Relaxed structures: InAs0.5P0.5/In0.3125Al0.6875As0.875P0.125 on InP(001)

Each layer is strained to the substrate's lattice, and an alloy is one quasirandom cell.

A superlattice of the two layers (Al15As35In33P13), relaxed in r2SCAN:
96
Lattice="8.3226 0 0 0 8.3226 0 0 0 35.2108" pbc="T T T"
In 8.308 8.293 0.718
In 4.18 0.029 0.763
In 0.017 4.19 0.762
In 4.146 4.137 0.85
As 2.071 0.008 2.288
P 2.06 4.158 2.286
As 6.265 4.175 2.349
As 6.254 8.309 2.328
In 2.065 2.13 3.807
In 2.111 6.197 3.814
In 6.259 2.075 3.877
In 6.206 6.247 3.919
As 0.023 2.097 5.419
As 4.14 2.096 5.387
As 0.028 6.228 5.394
P 4.128 6.225 5.372
In 4.155 4.211 6.925
In 0.054 8.317 6.941
In 4.109 8.273 6.875
In 0.003 4.17 6.989
P 2.098 4.177 8.426
P 6.223 4.181 8.42
P 2.1 8.307 8.426
As 6.225 8.308 8.415
In 2.121 2.08 9.864
In 6.199 2.126 9.912
In 2.08 6.243 9.91
In 6.245 6.2 9.958
As 0.017 2.094 11.418
P 4.141 2.089 11.393
P 0.018 6.226 11.406
P 4.145 6.237 11.385
In 4.154 8.319 12.84
In 4.106 4.169 12.853
In 0.005 8.27 12.909
In 0.06 4.212 12.956
P 2.128 4.194 14.434
As 6.201 4.181 14.391
As 6.214 8.303 14.433
As 2.107 8.295 14.453
In 2.123 2.134 15.91
In 6.2 2.099 15.941
In 2.163 6.192 16.01
In 6.159 6.222 15.998
As 0.007 2.185 17.42
As 8.309 6.143 17.464
As 4.152 2.082 17.57
P 4.176 6.235 17.607
In 8.307 0.02 18.871
Al 8.306 4.147 18.856
Al 4.175 4.195 18.885
Al 4.174 8.284 18.88
As 6.262 4.072 20.242
As 2.058 4.177 20.171
As 2.173 8.304 20.277
As 6.146 0.084 20.351
Al 6.244 2.111 21.743
In 2.069 2.108 21.763
In 2.018 6.213 21.811
In 6.289 6.208 21.779
As 8.212 2.071 23.248
As 4.265 2.188 23.182
As 4.165 6.145 23.27
P 8.302 6.25 23.349
Al 4.18 4.148 24.627
Al 8.298 4.189 24.585
Al 8.261 8.292 24.629
In 4.212 0.024 24.659
As 2.08 4.153 25.934
As 1.971 0.001 26.041
As 6.24 4.165 25.967
P 6.352 8.316 26.066
Al 2.074 2.104 27.327
Al 6.257 2.061 27.294
Al 2.081 6.212 27.339
Al 6.25 6.258 27.306
As 8.315 2.186 28.625
As 8.306 6.137 28.649
As 4.175 2.069 28.661
As 4.187 6.25 28.689
Al 4.191 4.149 30.035
Al 4.185 0.009 30.062
In 8.301 0.014 30.072
Al 8.298 4.147 30.074
As 2.088 4.166 31.339
As 6.238 4.069 31.448
As 2.184 8.313 31.45
As 6.141 0.088 31.554
In 2.098 2.109 32.946
Al 6.226 2.11 32.952
In 2.066 6.21 32.972
In 6.258 6.209 32.985
As 4.261 2.12 34.415
As 8.226 2.095 34.383
P 0.008 6.227 34.453
As 4.156 6.21 34.513
